Relaxed structures from a DFT study of the step AsH3(g) + H* → AsH2* + H2(g) (at a surface Ge atom) on H-covered Ge(111)

They can include metastable forms, forms that only their symmetry keeps from distorting, and reference structures, such as a clean host or a free molecule. Many lattices were held, and may come from another functional. Learned potentials proposed many of the starting structures, and made any amorphous part.

A slab (1 As, 72 Ge and 19 H atoms), relaxed in r2SCAN+rVV10 with the first 27 atoms held:
92
Lattice="12.0007 0 0 -6.0004 10.3929 0 0 0 25" pbc="T T F"
H 0 0 4.75
H 4 0 4.75
H 8.001 0 4.75
H -2 3.464 4.75
H 2 3.464 4.75
H 6 3.464 4.75
H -4 6.929 4.75
H 0 6.929 4.75
H 4 6.929 4.75
Ge 0 0 6.29
Ge 4 0 6.29
Ge 8.001 0 6.29
Ge -2 3.464 6.29
Ge 2 3.464 6.29
Ge 6 3.464 6.29
Ge -4 6.929 6.29
Ge 0 6.929 6.29
Ge 4 6.929 6.29
Ge 0 2.309 7.107
Ge 4 2.309 7.107
Ge 8.001 2.309 7.107
Ge -2 5.774 7.107
Ge 2 5.774 7.107
Ge 6 5.774 7.107
Ge -4 9.238 7.107
Ge 0 9.238 7.107
Ge 4 9.238 7.107
Ge 0.002 2.308 9.549
Ge 4.002 2.308 9.549
Ge 8.002 2.309 9.549
Ge -1.998 5.772 9.55
Ge 2.002 5.773 9.55
Ge 6.002 5.772 9.549
Ge -3.999 9.237 9.548
Ge 0.001 9.238 9.549
Ge 4.002 9.238 9.549
Ge 2.003 1.152 10.37
Ge 6.003 1.154 10.373
Ge 10.003 1.154 10.373
Ge 0.003 4.617 10.373
Ge 4.003 4.617 10.372
Ge 8.003 4.617 10.374
Ge -1.998 8.082 10.371
Ge 2.003 8.083 10.372
Ge 6.004 8.082 10.371
Ge 2.003 1.151 12.821
Ge 6.003 1.154 12.825
Ge 10.002 1.154 12.825
Ge 0.003 4.617 12.824
Ge 4.002 4.617 12.824
Ge 8.003 4.618 12.825
Ge -1.998 8.082 12.822
Ge 2.003 8.083 12.823
Ge 6.004 8.083 12.822
Ge -1.996 3.463 13.649
Ge 2.005 3.459 13.647
Ge 6.004 3.463 13.649
Ge -3.996 6.927 13.648
Ge 0.005 6.926 13.643
Ge 4.005 6.927 13.642
Ge -5.996 10.391 13.646
Ge -1.996 10.39 13.646
Ge 2.004 10.391 13.649
Ge -1.992 3.462 16.097
Ge 2.007 3.463 16.095
Ge 6.006 3.462 16.096
Ge -3.993 6.926 16.095
Ge 0.011 6.927 16.089
Ge 4.004 6.927 16.088
Ge -5.994 10.39 16.092
Ge -1.994 10.39 16.092
Ge 2.007 10.391 16.096
Ge 0.009 2.305 16.883
Ge 4.007 2.305 16.883
Ge 8.008 2.307 16.882
Ge -1.989 5.772 16.88
Ge 2.009 5.772 16.893
Ge 6.006 5.772 16.88
Ge -3.992 9.235 16.88
Ge 0.007 9.235 16.881
Ge 4.009 9.234 16.881
H 0.008 2.292 18.434
H 4.017 2.291 18.434
H 8.012 2.305 18.433
H -1.986 5.773 18.432
H 6.009 5.773 18.432
H -3.989 9.234 18.431
H 0.007 9.232 18.432
H 4.016 9.231 18.432
As 2.019 5.905 19.341
H 3.072 4.809 19.439
H 0.896 4.881 19.443

A slab (1 As, 72 Ge and 19 H atoms), relaxed in rev-vdW-DF2 with the first 27 atoms held:
92
Lattice="12.0007 0 0 -6.0004 10.3929 0 0 0 25" pbc="T T F"
H 0 0 4.75
H 4 0 4.75
H 8.001 0 4.75
H -2 3.464 4.75
H 2 3.464 4.75
H 6 3.464 4.75
H -4 6.929 4.75
H 0 6.929 4.75
H 4 6.929 4.75
Ge 0 0 6.29
Ge 4 0 6.29
Ge 8.001 0 6.29
Ge -2 3.464 6.29
Ge 2 3.464 6.29
Ge 6 3.464 6.29
Ge -4 6.929 6.29
Ge 0 6.929 6.29
Ge 4 6.929 6.29
Ge 0 2.309 7.107
Ge 4 2.309 7.107
Ge 8.001 2.309 7.107
Ge -2 5.774 7.107
Ge 2 5.774 7.107
Ge 6 5.774 7.107
Ge -4 9.238 7.107
Ge 0 9.238 7.107
Ge 4 9.238 7.107
Ge 0.001 2.308 9.585
Ge 4.003 2.308 9.585
Ge 8.002 2.309 9.585
Ge -1.999 5.773 9.585
Ge 2.001 5.773 9.585
Ge 6.002 5.773 9.585
Ge -3.998 9.237 9.584
Ge 0.001 9.238 9.585
Ge 4.002 9.238 9.585
Ge 2.004 1.152 10.443
Ge 6.005 1.153 10.446
Ge 10.005 1.153 10.447
Ge 0.004 4.616 10.445
Ge 4.004 4.617 10.444
Ge 8.005 4.617 10.447
Ge -1.997 8.081 10.443
Ge 2.004 8.082 10.444
Ge 6.005 8.081 10.444
Ge 2.007 1.149 12.927
Ge 6.008 1.152 12.932
Ge 10.008 1.152 12.933
Ge 0.009 4.614 12.93
Ge 4.007 4.614 12.929
Ge 8.008 4.615 12.933
Ge -1.994 8.08 12.927
Ge 2.007 8.082 12.929
Ge 6.009 8.081 12.928
Ge -1.99 3.461 13.794
Ge 2.01 3.456 13.789
Ge 6.009 3.461 13.793
Ge -3.991 6.925 13.791
Ge 0.009 6.925 13.785
Ge 4.01 6.924 13.785
Ge -5.991 10.388 13.791
Ge -1.991 10.388 13.789
Ge 2.009 10.389 13.795
Ge -1.989 3.461 16.272
Ge 2.01 3.469 16.269
Ge 6.009 3.46 16.271
Ge -3.991 6.925 16.269
Ge 0.018 6.923 16.264
Ge 4.002 6.924 16.264
Ge -5.99 10.389 16.269
Ge -1.992 10.388 16.267
Ge 2.01 10.39 16.273
Ge 0.013 2.305 17.094
Ge 4.009 2.304 17.092
Ge 8.012 2.306 17.095
Ge -1.985 5.772 17.09
Ge 2.012 5.772 17.106
Ge 6.008 5.771 17.09
Ge -3.99 9.234 17.093
Ge 0.01 9.233 17.092
Ge 4.012 9.233 17.093
H 0.009 2.291 18.668
H 4.022 2.289 18.666
H 8.016 2.304 18.669
H -1.984 5.772 18.665
H 6.014 5.77 18.665
H -3.985 9.232 18.667
H 0.01 9.23 18.666
H 4.02 9.23 18.667
As 2.021 5.882 19.58
H 0.894 4.838 19.654
H 3.086 4.774 19.652

A slab (1 As, 72 Ge and 19 H atoms), relaxed in PBEsol with the first 27 atoms held:
92
Lattice="12.0007 0 0 -6.0004 10.3929 0 0 0 25" pbc="T T F"
H 0 0 4.75
H 4 0 4.75
H 8.001 0 4.75
H -2 3.464 4.75
H 2 3.464 4.75
H 6 3.464 4.75
H -4 6.929 4.75
H 0 6.929 4.75
H 4 6.929 4.75
Ge 0 0 6.29
Ge 4 0 6.29
Ge 8.001 0 6.29
Ge -2 3.464 6.29
Ge 2 3.464 6.29
Ge 6 3.464 6.29
Ge -4 6.929 6.29
Ge 0 6.929 6.29
Ge 4 6.929 6.29
Ge 0 2.309 7.107
Ge 4 2.309 7.107
Ge 8.001 2.309 7.107
Ge -2 5.774 7.107
Ge 2 5.774 7.107
Ge 6 5.774 7.107
Ge -4 9.238 7.107
Ge 0 9.238 7.107
Ge 4 9.238 7.107
Ge 0.004 2.307 9.56
Ge 4.005 2.307 9.56
Ge 8.005 2.308 9.56
Ge -1.996 5.772 9.56
Ge 2.004 5.772 9.56
Ge 6.005 5.772 9.56
Ge -3.996 9.235 9.559
Ge 0.004 9.237 9.56
Ge 4.005 9.237 9.56
Ge 2.006 1.151 10.392
Ge 6.006 1.152 10.395
Ge 10.006 1.152 10.395
Ge 0.006 4.616 10.393
Ge 4.006 4.616 10.393
Ge 8.006 4.616 10.395
Ge -1.995 8.081 10.394
Ge 2.006 8.081 10.393
Ge 6.006 8.081 10.393
Ge 2.002 1.152 12.852
Ge 6.003 1.155 12.856
Ge 10.002 1.154 12.856
Ge 0.003 4.617 12.854
Ge 4.002 4.617 12.854
Ge 8.003 4.619 12.857
Ge -1.998 8.083 12.855
Ge 2.002 8.084 12.854
Ge 6.003 8.083 12.855
Ge -1.996 3.463 13.691
Ge 2.004 3.461 13.686
Ge 6.004 3.463 13.691
Ge -3.996 6.928 13.69
Ge 0.004 6.927 13.686
Ge 4.003 6.927 13.686
Ge -5.996 10.392 13.69
Ge -1.996 10.392 13.69
Ge 2.004 10.392 13.692
Ge -1.991 3.462 16.146
Ge 2.009 3.468 16.143
Ge 6.008 3.462 16.146
Ge -3.992 6.927 16.146
Ge 0.015 6.926 16.142
Ge 4.001 6.926 16.142
Ge -5.992 10.391 16.145
Ge -1.992 10.391 16.145
Ge 2.009 10.391 16.148
Ge 0.012 2.308 16.943
Ge 4.009 2.308 16.943
Ge 8.011 2.307 16.944
Ge -1.987 5.772 16.939
Ge 6.007 5.772 16.939
Ge -3.99 9.236 16.943
Ge 0.01 9.235 16.943
Ge 4.011 9.234 16.943
Ge 2.01 5.77 16.961
H 0.01 2.302 18.508
H 4.017 2.302 18.509
H 8.014 2.306 18.509
H -1.985 5.769 18.505
H 6.011 5.769 18.504
H -3.987 9.233 18.508
H 0.012 9.232 18.508
H 4.015 9.231 18.508
As 2.017 5.877 19.413
H 0.891 4.837 19.481
H 3.072 4.766 19.477
